Relaxed structures: Fm-3m Th(111) on Fm-3m TiN(100)

5 cells of Th(111) on 6 of TiN(100), with [1-21] along [011]; the film is strained by +1.1% and −2.7% in the plane and +0.6% along its normal. The learned potential PET-MAD placed the film on the substrate, for up to three pairs of terminations. DFT then relaxed up to 6 Å on each side of the interface, with the rest of the substrate held and the rest of the film rigid, and the same atoms of each slab alone.

The interface (N36Th20Ti36), relaxed in r2SCAN+rVV10:
92
Lattice="-5.9858 0 0 -2.9929 -8.9787 0 0 0 35.84" pbc="T T F"
N -5.984 -5.986 7.031
N -2.991 -5.986 7.031
N -5.984 -2.993 7.031
N -2.991 -2.993 7.031
N -5.984 0 7.031
N -2.991 0 7.031
Ti -7.482 -7.485 7.214
Ti -4.489 -7.485 7.214
Ti -7.482 -4.492 7.214
Ti -4.489 -4.492 7.214
Ti -4.489 -1.499 7.214
Ti -1.496 -1.499 7.214
N -7.482 -7.484 9.194
N -4.49 -7.484 9.194
Ti -5.988 -5.988 9.215
Ti -2.995 -5.988 9.215
N -4.49 -4.491 9.194
N -1.497 -4.491 9.194
Ti -5.988 -2.995 9.215
Ti -2.995 -2.995 9.215
N -4.49 -1.498 9.194
N -1.497 -1.498 9.194
Ti -2.995 -0.002 9.215
Ti -0.002 -0.002 9.215
Ti -7.485 -7.482 11.295
Ti -4.492 -7.482 11.295
N -5.986 -5.987 11.324
N -2.993 -5.987 11.324
Ti -4.492 -4.49 11.295
Ti -1.499 -4.49 11.295
N -5.986 -2.994 11.324
N -2.993 -2.994 11.324
Ti -4.492 -1.497 11.295
Ti -1.499 -1.497 11.295
N -2.993 -0.001 11.324
N -0.001 -0.001 11.324
N -7.484 -7.485 13.402
N -4.491 -7.483 13.404
Ti -5.989 -5.985 13.437
Ti -2.993 -5.987 13.438
N -4.491 -4.49 13.401
N -1.499 -4.491 13.399
Ti -5.992 -2.995 13.437
Ti -2.994 -2.995 13.438
N -4.491 -1.497 13.403
N -1.499 -1.496 13.402
Ti -2.993 0.001 13.434
Ti -0.001 -0.002 13.436
Ti -7.484 -7.492 15.521
Ti -4.492 -7.481 15.53
N -5.988 -5.988 15.517
N -2.995 -5.986 15.523
Ti -4.492 -4.491 15.515
Ti -1.498 -4.49 15.512
N -5.987 -2.994 15.517
N -2.996 -2.995 15.523
Ti -4.49 -1.5 15.529
Ti -1.496 -1.488 15.521
N -2.995 -0.002 15.531
N -0.002 0 15.532
Ti -6.006 -5.984 17.532
Ti -2.982 -5.99 17.534
Ti -6.009 -2.995 17.533
Ti -2.983 -2.991 17.534
Ti -5.977 -8.975 17.559
Ti -5.979 -0.006 17.558
N -7.484 -7.51 17.696
N -4.495 -7.445 17.696
N -4.49 -4.49 17.75
N -1.5 -4.49 17.717
N -4.493 -1.536 17.693
N -1.501 -1.47 17.698
Th -7.463 -4.482 20.238
Th -4.548 -2.457 20.247
Th -7.502 -7.877 20.27
Th -4.544 -6.497 20.251
Th -1.512 -1.081 20.282
Th -3.489 -4.485 23.136
Th -3.462 -8.09 23.225
Th -6.474 -6.285 23.227
Th -6.478 -2.695 23.228
Th -3.465 -0.887 23.229
Th -5.55 -8.102 26.085
Th -2.557 -6.306 26.085
Th -5.55 -4.51 26.085
Th -2.557 -2.714 26.085
Th -5.55 -0.919 26.085
Th -8.312 -8.118 28.904
Th -5.319 -6.322 28.904
Th -2.326 -4.527 28.904
Th -5.319 -2.731 28.904
Th -2.326 -0.935 28.904

The strained slab of Fm-3m Th(111) alone (Th20), relaxed in r2SCAN+rVV10:
20
Lattice="-5.9858 0 0 -2.9929 -8.9787 0 0 0 21.6" pbc="T T F"
Th -7.619 -8.055 6.476
Th -4.627 -6.255 6.48
Th -1.635 -4.455 6.478
Th -4.627 -2.662 6.474
Th -1.633 -0.872 6.473
Th -3.61 -8.035 9.314
Th -6.603 -6.239 9.313
Th -3.61 -4.442 9.315
Th -6.603 -2.647 9.317
Th -3.61 -0.851 9.316
Th -5.67 -8.067 12.202
Th -2.677 -6.271 12.202
Th -5.67 -4.475 12.202
Th -2.677 -2.68 12.202
Th -5.67 -0.884 12.202
Th -8.432 -8.083 15.022
Th -5.439 -6.287 15.022
Th -2.446 -4.492 15.022
Th -5.439 -2.696 15.022
Th -2.446 -0.9 15.022
